Relaxed structures: P21/c La2SiO5(010) on P42/mnm TiO2(100)

2 cells of La2SiO5(010) on 9 of TiO2(100), with [101] along [01-3]; the film is strained by +3.3% and −4.2% in the plane and −0.1% along its normal. The learned potential PET-MAD placed the film on the substrate, for up to three pairs of terminations. DFT then relaxed up to 6 Å on each side of the interface, with the rest of the substrate held and the rest of the film rigid, and the same atoms of each slab alone.

The interface (40 La, 244 O, 20 Si and 72 Ti atoms), relaxed in r2SCAN+rVV10:
376
Lattice="8.8722 4.5875 0 -8.8722 9.175 0 0 0 51.2" pbc="T T F"
O -0.002 1.715 6.712
O 2.956 1.715 6.712
O -5.917 6.302 6.712
O -2.959 6.302 6.712
O -0.002 6.302 6.712
O 2.956 6.302 6.712
O 5.913 6.302 6.712
O -2.959 10.89 6.712
O -0.002 10.89 6.712
Ti -1.482 2.211 7.686
Ti 1.475 2.211 7.686
Ti -4.44 6.798 7.686
Ti -1.482 6.798 7.686
Ti 1.475 6.798 7.686
Ti 4.433 6.798 7.686
Ti -4.44 11.386 7.686
Ti -1.482 11.386 7.686
Ti 1.475 11.386 7.686
O -2.955 3.413 8.468
O 0.003 3.413 8.468
O 2.96 3.413 8.468
O 5.917 3.413 8.468
O -5.912 8 8.468
O -2.955 8 8.468
O 0.003 8 8.468
O 2.96 8 8.468
O 0.003 12.588 8.468
O 1.48 1.005 9.055
O -4.435 5.592 9.055
O -1.478 5.592 9.055
O 1.48 5.592 9.055
O 4.437 5.592 9.055
O 7.394 5.592 9.055
O -4.435 10.18 9.055
O -1.478 10.18 9.055
O 1.48 10.18 9.055
Ti -2.967 4.555 9.928
Ti -0.01 4.555 9.928
Ti 2.948 4.555 9.928
Ti 5.905 4.555 9.928
Ti -5.924 9.142 9.928
Ti -2.967 9.142 9.928
Ti -0.01 9.142 9.928
Ti 2.948 9.142 9.928
Ti -0.01 13.73 9.928
O -1.479 3.74 10.823
O 1.478 3.74 10.823
O 4.436 3.74 10.823
O -7.394 8.327 10.823
O -4.437 8.327 10.823
O -1.479 8.327 10.823
O 1.478 8.327 10.823
O 4.435 8.327 10.823
O -1.479 12.915 10.823
O 0 1.45 11.337
O -2.957 6.037 11.337
O 0 6.037 11.337
O 2.958 6.037 11.337
O 5.915 6.037 11.337
O -5.914 10.625 11.337
O -2.957 10.625 11.337
O 0 10.625 11.337
O 2.958 10.625 11.337
Ti -1.479 2.294 12.242
Ti 1.479 2.294 12.242
Ti 4.436 2.294 12.242
Ti -4.436 6.881 12.242
Ti -1.479 6.881 12.242
Ti 1.479 6.881 12.242
Ti 4.436 6.881 12.242
Ti -1.479 11.469 12.242
Ti 1.479 11.469 12.242
O -2.957 3.192 13.14
O 0 3.192 13.14
O 2.957 3.192 13.14
O 5.915 3.192 13.14
O -5.915 7.779 13.14
O -2.957 7.779 13.14
O 0 7.779 13.14
O 2.957 7.779 13.14
O 0 12.367 13.14
O 1.479 0.898 13.637
O -4.436 5.485 13.637
O -1.479 5.485 13.637
O 1.479 5.485 13.637
O 4.436 5.485 13.637
O 7.393 5.485 13.637
O -4.436 10.073 13.637
O -1.479 10.073 13.637
O 1.479 10.073 13.637
Ti 0 0 14.535
Ti -2.957 4.587 14.535
Ti 0 4.588 14.535
Ti 2.957 4.588 14.535
Ti 5.915 4.588 14.535
Ti -5.915 9.175 14.535
Ti -2.957 9.175 14.535
Ti 0 9.175 14.535
Ti 2.957 9.175 14.535
O -1.479 3.689 15.433
O 1.479 3.689 15.433
O 4.436 3.689 15.433
O -7.393 8.277 15.433
O -4.436 8.277 15.433
O -1.479 8.277 15.433
O 1.479 8.277 15.433
O 4.436 8.277 15.433
O -1.479 12.864 15.433
O 0 1.396 15.931
O -2.957 5.983 15.931
O 0 5.983 15.931
O 2.957 5.983 15.931
O 5.915 5.983 15.931
O -5.915 10.571 15.931
O -2.957 10.571 15.931
O 0 10.571 15.931
O 2.957 10.571 15.931
Ti -1.479 2.294 16.829
Ti 1.479 2.294 16.829
Ti 4.436 2.294 16.829
Ti -4.436 6.881 16.829
Ti -1.479 6.881 16.829
Ti 1.479 6.881 16.829
Ti 4.436 6.881 16.829
Ti -1.479 11.469 16.829
Ti 1.479 11.469 16.829
O -2.957 3.192 17.727
O 0 3.192 17.727
O 2.957 3.192 17.727
O 5.915 3.192 17.727
O -5.915 7.779 17.727
O -2.957 7.779 17.727
O 0 7.779 17.727
O 2.957 7.779 17.727
O 0 12.367 17.727
O 1.479 0.898 18.225
O -4.436 5.485 18.225
O -1.479 5.485 18.225
O 1.479 5.485 18.225
O 4.436 5.485 18.225
O 7.393 5.485 18.225
O -4.436 10.073 18.225
O -1.479 10.073 18.225
O 1.479 10.073 18.225
Ti 0 0 19.123
Ti -2.957 4.587 19.123
Ti 0 4.588 19.123
Ti 2.957 4.588 19.123
Ti 5.915 4.588 19.123
Ti -5.915 9.175 19.123
Ti -2.957 9.175 19.123
Ti 0 9.175 19.123
Ti 2.957 9.175 19.123
O -1.473 3.717 20.047
O 1.466 3.718 20.043
O 4.443 3.71 20.02
O -7.396 8.303 20.032
O -4.449 8.315 20.009
O -1.489 8.31 19.974
O 1.492 8.298 19.973
O 4.456 8.28 19.999
O -1.471 12.893 20.028
O -2.972 6.03 20.481
O 2.972 5.992 20.513
O -0.003 6.06 20.473
O 2.929 10.572 20.542
O 0.005 1.433 20.591
O 5.954 5.992 20.568
O 0.006 10.539 20.622
O -5.935 10.58 20.579
O -2.938 10.569 20.571
Ti -4.466 6.814 21.314
Ti 4.402 6.832 21.318
Ti 1.387 6.942 21.418
Ti -1.452 6.961 21.404
Ti -4.374 11.381 21.406
Ti -1.469 2.265 21.462
Ti 1.486 2.251 21.463
Ti -1.387 11.447 21.587
Ti 1.409 11.492 21.563
O -2.989 7.888 22.247
O -0.007 7.902 22.226
O 3.01 7.879 22.185
O -2.95 3.273 22.301
O 2.961 3.3 22.264
O 5.936 3.291 22.335
O -5.93 7.885 22.308
O 0.003 12.396 22.335
O -0.018 3.292 22.405
O -1.447 5.654 22.718
O -4.401 5.688 22.803
O 1.458 5.662 22.768
O 4.45 5.715 22.898
O -4.465 10.274 22.892
O 1.445 1.176 23.021
O 7.406 5.711 22.996
O -1.513 10.226 23.055
O 1.552 10.236 23.055
Ti -2.961 4.622 23.486
Ti 2.996 4.579 23.504
Ti 5.945 4.557 23.64
Ti 2.928 8.99 23.616
Ti -5.954 9.13 23.634
Ti -0.011 4.609 23.666
Ti -2.937 8.986 23.685
Ti 0.029 9.11 24.016
Ti -0.015 0.493 24.347
O 1.588 8.128 24.426
O -1.515 8.212 24.534
O 4.394 3.944 24.596
O 1.536 4.269 24.697
O -1.528 4.413 24.742
O -4.521 8.596 24.655
O 4.503 8.755 24.675
O -7.403 8.602 24.771
O 7.258 4.109 24.882
O 0.015 1.782 25.609
O 0.248 9.986 25.628
La -6.362 6.937 26.663
O -2.158 2.71 26.849
O -2.105 9.949 26.812
La -3.289 11.969 26.753
La -3.317 4.78 26.899
O -4.137 6.921 26.905
Si -0.562 2.542 26.994
La 2.476 4.553 26.962
Si -0.516 9.819 27.079
O 3.162 2.353 27.182
O 4.671 4.799 27.174
O 3.021 9.359 27.315
O 0.186 3.893 27.505
O 2.323 6.806 27.576
O -6.394 9.009 27.627
O 0.201 10.988 27.948
O -0.413 8.467 28.004
O -0.431 1.506 28.258
Si 2.969 8.096 28.336
Si -5.796 10.36 28.317
La -2.97 8.183 28.436
O 6.798 3.591 28.617
O -2.039 5.898 28.633
La 5.934 5.868 28.667
O 4.572 7.98 28.764
O -4.218 10.27 28.769
La 0.301 6.365 28.976
La 0.382 13.179 29.009
O 2.135 1.422 29.618
O 2.095 4.749 29.586
O -6.724 7.047 29.598
O 2.08 8.222 29.689
La 0.321 2.83 30.326
La 0.338 9.739 30.298
O -4.184 6.892 30.446
O 4.658 4.567 30.463
O -2.081 9.372 30.471
La -2.999 11.546 30.509
O -2.084 2.564 30.581
La -3.013 4.725 30.569
Si 3.08 4.647 30.873
Si -5.765 6.942 30.874
O -0.465 4.957 30.967
O -0.462 11.833 30.981
O 0.057 0.558 31.22
O 0.037 7.437 31.209
O 2.53 3.397 31.756
O 2.529 10.278 31.756
O 3.1 5.866 31.985
O -5.772 8.16 31.985
Si -0.472 6.157 32.088
Si -0.472 13.039 32.088
La 5.594 6.104 32.392
O 4.714 8.313 32.427
La -3.278 8.398 32.392
O -4.158 10.607 32.427
O 6.816 3.895 32.504
O -2.056 6.188 32.504
La 2.279 7.984 32.643
La -6.593 10.278 32.643
O 0.464 2.61 33.317
O 0.464 9.491 33.317
O 0.462 6.055 33.39
O 0.462 12.937 33.39
La 2.278 4.543 34.06
La -6.594 6.836 34.06
O -2.055 2.749 34.2
O -2.055 9.631 34.2
O 4.713 4.872 34.278
La -3.277 4.956 34.316
O -4.159 7.166 34.278
La -3.277 11.838 34.316
Si -0.471 2.714 34.618
Si -0.471 9.596 34.618
O 3.097 2.428 34.721
O 3.097 9.309 34.721
O 2.534 6.836 34.947
O -6.338 9.13 34.947
O 0.074 3.975 35.507
O 0.074 10.856 35.507
O -0.492 1.502 35.735
O -0.492 8.384 35.735
Si 3.082 8.096 35.836
Si -5.79 10.389 35.836
La 5.885 5.853 36.137
La -2.987 8.146 36.137
O 6.766 3.643 36.17
O -2.107 5.937 36.17
O 4.668 8.06 36.247
O -4.204 10.354 36.247
La 0.334 6.266 36.391
La 0.334 13.147 36.391
O 2.153 1.317 37.141
O 2.153 4.762 37.057
O -6.72 7.056 37.057
O 2.153 8.198 37.141
La 0.33 2.825 37.81
La 0.329 9.706 37.81
O -2.109 2.495 38.029
O 4.668 4.616 37.951
O -4.204 6.91 37.951
O -2.109 9.377 38.029
La -2.987 4.707 38.063
La -2.987 11.588 38.063
Si 3.082 4.655 38.362
Si -5.79 6.949 38.362
O -0.487 4.944 38.466
O -0.487 11.826 38.466
O 0.071 0.538 38.693
O 0.071 7.419 38.693
O 2.564 3.376 39.224
O 2.564 10.258 39.224
O 3.09 5.854 39.469
O -5.782 8.148 39.469
Si -0.505 6.167 39.574
Si -0.505 13.048 39.574
La 5.614 6.14 39.899
La -3.258 8.434 39.899
O 6.79 3.933 39.989
O -2.082 6.227 39.989
O 4.711 8.322 39.964
O -4.161 10.616 39.964
La 2.29 7.966 40.122
La -6.582 10.26 40.122
O 0.47 2.577 40.77
O 0.47 9.458 40.77
O 0.442 6.043 40.866
O 0.442 12.924 40.866
La 2.297 4.458 41.438
La 2.297 11.339 41.438
O -2.026 2.905 41.709
O -2.026 9.786 41.709
O 4.789 4.926 41.871
O -4.083 7.219 41.871
La -3.316 4.927 42.024
La -3.316 11.808 42.024
Si -0.417 2.801 42.103
Si -0.417 9.682 42.103
O 2.555 6.729 42.269
O -6.317 9.023 42.269
O 3.022 2.376 42.352
O 3.022 9.257 42.352
O 0.239 4.074 42.867
O 0.239 10.956 42.867
O -0.56 1.552 43.139
O -0.56 8.433 43.139
Si 3.025 7.913 43.341
Si -5.847 10.207 43.341
La 0.275 6.361 43.515
La 0.275 13.242 43.515
La 5.956 5.903 43.589
La -2.916 8.197 43.589
O 6.8 3.826 43.674
O -2.073 6.12 43.674
O 4.613 7.815 43.689
O -4.259 10.109 43.689
O 1.978 7.71 44.523
O -6.894 10.004 44.523

The strained slab of P21/c La2SiO5(010) alone (40 La, 100 O and 20 Si atoms), relaxed in r2SCAN+rVV10:
160
Lattice="8.8722 4.5875 0 -8.8722 9.175 0 0 0 32" pbc="T T F"
O 0.663 3.109 6.691
O 0.663 9.99 6.691
O -1.981 3.008 7.508
O -1.981 9.889 7.508
O 4.699 4.704 7.564
O -4.174 6.997 7.564
La 2.366 4.469 7.683
La -3.338 4.905 7.691
La -6.507 6.762 7.682
La -3.338 11.787 7.69
Si -0.391 2.915 7.872
Si -0.391 9.796 7.871
O 3.179 2.397 8.125
O 3.179 9.278 8.127
O 2.379 6.755 8.355
O -6.493 9.049 8.355
O -0.388 1.571 8.864
O 0.071 4.104 8.938
O -0.388 8.452 8.864
O 0.071 10.986 8.938
Si 3.04 8.014 9.145
Si -5.832 10.308 9.145
La 5.957 5.891 9.204
La -2.916 8.185 9.204
O 6.732 3.628 9.362
O -2.141 5.922 9.362
O 4.646 7.9 9.543
O -4.226 10.193 9.542
La 0.35 6.366 9.799
La 0.35 13.247 9.799
O 2.186 4.772 10.349
O -6.686 7.065 10.349
O 2.152 1.336 10.482
O 2.152 8.216 10.482
La 0.339 2.863 11.093
La 0.339 9.744 11.093
O 4.712 4.587 11.222
O -4.16 6.881 11.222
O -2.087 2.511 11.266
La -2.983 4.689 11.335
O -2.087 9.392 11.266
La -2.983 11.57 11.334
Si 3.134 4.655 11.645
Si -5.739 6.949 11.646
O -0.457 4.968 11.753
O -0.457 11.849 11.753
O 0.061 0.569 11.999
O 0.061 7.45 11.999
O 2.552 3.406 12.53
O 2.552 10.287 12.53
O 3.122 5.876 12.76
O -5.75 8.17 12.76
Si -0.45 6.167 12.862
Si -0.45 13.048 12.862
La 5.616 6.114 13.167
O 4.736 8.323 13.202
La -3.256 8.408 13.167
O -4.136 10.616 13.202
O 6.838 3.904 13.279
O -2.034 6.198 13.279
La 2.301 7.993 13.418
La -6.571 10.287 13.418
O 0.487 2.62 14.092
O 0.487 9.501 14.092
O 0.484 6.065 14.164
O 0.484 12.946 14.164
La 2.3 4.552 14.835
La -6.572 6.846 14.835
O -2.033 2.759 14.975
O -2.033 9.64 14.975
O 4.735 4.882 15.053
La -3.254 4.966 15.091
O -4.137 7.176 15.053
La -3.254 11.847 15.091
Si -0.449 2.724 15.392
Si -0.449 9.605 15.392
O 3.119 2.438 15.495
O 3.12 9.319 15.495
O 2.556 6.846 15.722
O -6.316 9.139 15.722
O 0.096 3.984 16.282
O 0.096 10.866 16.282
O -0.469 1.512 16.509
O -0.469 8.393 16.509
Si 3.105 8.105 16.61
Si -5.768 10.399 16.61
O 6.788 3.653 16.944
O -2.084 5.946 16.944
La 5.907 5.862 16.912
La -2.965 8.156 16.912
O 4.691 8.07 17.022
O -4.182 10.364 17.022
La 0.356 6.275 17.165
La 0.356 13.156 17.165
O 2.175 4.772 17.832
O -6.697 7.066 17.832
O 2.175 1.327 17.916
O 2.175 8.208 17.916
La 0.352 2.834 18.584
La 0.352 9.716 18.584
O 4.69 4.626 18.726
O -4.182 6.919 18.726
O -2.087 2.505 18.804
La -2.964 4.717 18.837
O -2.087 9.386 18.804
La -2.964 11.598 18.837
Si 3.104 4.664 19.137
Si -5.768 6.958 19.137
O -0.464 4.954 19.24
O -0.464 11.835 19.24
O 0.094 0.547 19.468
O 0.094 7.429 19.468
O 2.586 3.386 19.999
O 2.586 10.267 19.999
O 3.113 5.864 20.244
O -5.76 8.157 20.244
Si -0.483 6.176 20.349
Si -0.483 13.057 20.349
La 5.636 6.15 20.673
O 4.733 8.332 20.739
La -3.236 8.443 20.673
O -4.139 10.626 20.739
O 6.813 3.942 20.764
O -2.06 6.236 20.764
La 2.312 7.976 20.896
La -6.56 10.27 20.896
O 0.493 2.586 21.545
O 0.493 9.467 21.545
O 0.464 6.052 21.641
O 0.464 12.934 21.641
La 2.319 4.468 22.213
La 2.319 11.349 22.213
O -2.004 2.915 22.484
O -2.004 9.796 22.484
O 4.811 4.935 22.645
O -4.061 7.229 22.645
La -3.293 4.937 22.798
La -3.294 11.818 22.798
Si -0.395 2.81 22.878
Si -0.395 9.691 22.878
O 2.577 6.739 23.044
O -6.295 9.033 23.044
O 3.044 2.385 23.127
O 3.044 9.267 23.127
O 0.261 4.084 23.642
O 0.261 10.965 23.642
O -0.538 1.562 23.914
O -0.538 8.443 23.914
Si 3.047 7.923 24.116
Si -5.825 10.217 24.116
La 0.297 6.37 24.29
La 0.297 13.251 24.29
O 6.822 3.836 24.449
La 5.978 5.913 24.363
O -2.05 6.129 24.449
La -2.894 8.207 24.363
O 4.636 7.825 24.464
O -4.237 10.118 24.464
O 2 7.72 25.297
O -6.872 10.014 25.297
